Relaxed point defects in SbAl7Cu24 (Imm2)

Each is one defect in a periodic cell, named by the atoms that it adds and removes. Nearby atoms may have rearranged, and its site needn't be the most stable one. Unless it was free, the lattice is the bulk crystal's, which may come from another functional.

Al in place of one Sb atom (Al15Cu48Sb), relaxed in r2SCAN:
64
Lattice="8.3787 -5.1192 0 8.3787 5.1192 0 0 5.1192 8.9846" pbc="T T T"
Al 5.211 -1.28 0.729
Sb 9.426 -1.28 0.736
Al 13.641 -1.28 0.729
Cu 5.237 1.28 0.73
Cu 13.615 1.28 0.73
Al 9.426 3.839 0.734
Cu 9.426 -3.908 0.75
Cu 9.426 1.349 0.75
Cu 7.269 -2.583 1.541
Cu 3.145 -0.011 1.519
Cu 7.269 0.023 1.541
Cu 11.584 0.023 1.541
Cu 3.205 2.536 1.541
Cu 7.328 2.571 1.519
Cu 11.524 2.571 1.519
Cu 7.328 5.108 1.519
Cu 9.426 -2.601 3.031
Cu 5.23 0.003 2.982
Cu 9.426 0.041 3.031
Cu 13.622 0.003 2.982
Cu 5.244 2.557 2.982
Cu 9.426 2.566 2.981
Cu 13.609 2.557 2.982
Cu 9.426 5.112 2.981
Cu 7.325 -1.28 3.764
Al 3.147 1.274 3.764
Al 7.327 1.286 3.764
Al 11.526 1.286 3.764
Cu 3.149 3.839 3.764
Cu 7.33 3.839 3.751
Cu 11.523 3.839 3.751
Al 7.327 6.393 3.764
Al 9.426 -1.28 5.24
Cu 5.237 1.28 5.233
Cu 9.426 1.277 5.233
Cu 13.615 1.28 5.233
Al 5.238 3.839 5.229
Al 9.426 3.839 5.214
Al 13.614 3.839 5.229
Cu 9.426 6.402 5.233
Cu 7.327 -0.006 6.009
Cu 3.146 2.566 6.009
Cu 7.326 2.562 6.004
Cu 11.526 2.562 6.004
Cu 3.146 5.113 6.009
Cu 7.326 5.117 6.004
Cu 11.526 5.117 6.004
Cu 7.327 7.685 6.009
Cu 9.426 2.524 7.408
Cu 9.426 5.155 7.408
Cu 9.426 0.003 7.47
Cu 5.232 2.55 7.459
Cu 13.62 2.55 7.459
Cu 5.232 5.128 7.459
Cu 13.62 5.128 7.459
Cu 9.426 7.676 7.47
Al 7.322 1.263 8.244
Cu 3.147 3.839 8.238
Cu 7.265 3.839 8.204
Cu 11.587 3.839 8.204
Al 3.152 6.382 8.244
Al 7.322 6.416 8.244
Al 11.531 6.416 8.244
Cu 7.326 8.959 8.238

One Sb vacancy (Al14Cu48Sb), relaxed in r2SCAN:
63
Lattice="8.3787 -5.1192 0 8.3787 5.1192 0 0 5.1192 8.9846" pbc="T T T"
Cu 9.444 -3.888 0.749
Al 5.21 -1.281 0.733
Al 13.638 -1.262 0.731
Sb 9.449 -1.239 0.725
Cu 5.234 1.285 0.736
Cu 13.603 1.291 0.719
Cu 9.442 1.37 0.739
Al 9.436 3.846 0.734
Cu 7.289 -2.576 1.535
Cu 3.149 -0.005 1.517
Cu 7.265 0.024 1.544
Cu 11.595 0.051 1.508
Cu 3.207 2.539 1.54
Cu 7.321 2.579 1.519
Cu 11.531 2.564 1.49
Cu 7.347 5.114 1.518
Cu 9.441 -2.588 3.035
Cu 5.226 0.004 2.991
Cu 13.627 0.009 2.98
Cu 9.432 0.051 3.034
Cu 5.24 2.56 2.991
Cu 9.432 2.573 2.978
Cu 13.617 2.559 2.982
Cu 9.44 5.122 2.988
Cu 3.155 3.848 3.747
Cu 7.332 3.844 3.746
Cu 11.53 3.84 3.733
Cu 7.327 -1.276 3.762
Al 3.153 1.28 3.769
Al 7.326 1.29 3.767
Al 11.533 1.291 3.757
Al 7.336 6.399 3.766
Al 9.435 -1.285 5.243
Cu 9.435 1.278 5.237
Cu 13.615 1.277 5.241
Al 5.235 3.827 5.239
Al 9.434 3.846 5.215
Al 13.614 3.843 5.238
Cu 5.234 1.277 5.26
Cu 9.438 6.404 5.258
Cu 7.339 -0.01 6.01
Cu 3.147 2.534 6.041
Cu 7.335 2.563 6.003
Cu 11.529 2.568 6.005
Cu 3.15 5.101 6.009
Cu 7.321 5.11 6.003
Cu 11.531 5.132 6.014
Cu 7.322 7.687 6.008
Cu 9.434 2.53 7.41
Cu 9.443 5.164 7.407
Cu 9.438 -0.003 7.473
Cu 5.212 2.536 7.479
Cu 13.616 2.556 7.469
Cu 5.226 5.113 7.469
Cu 13.603 5.137 7.471
Cu 9.44 7.674 7.478
Al 7.33 1.257 8.241
Cu 3.143 3.774 8.239
Cu 7.269 3.831 8.206
Cu 11.591 3.877 8.196
Al 3.157 6.371 8.24
Al 7.319 6.41 8.241
Cu 7.33 8.956 8.239
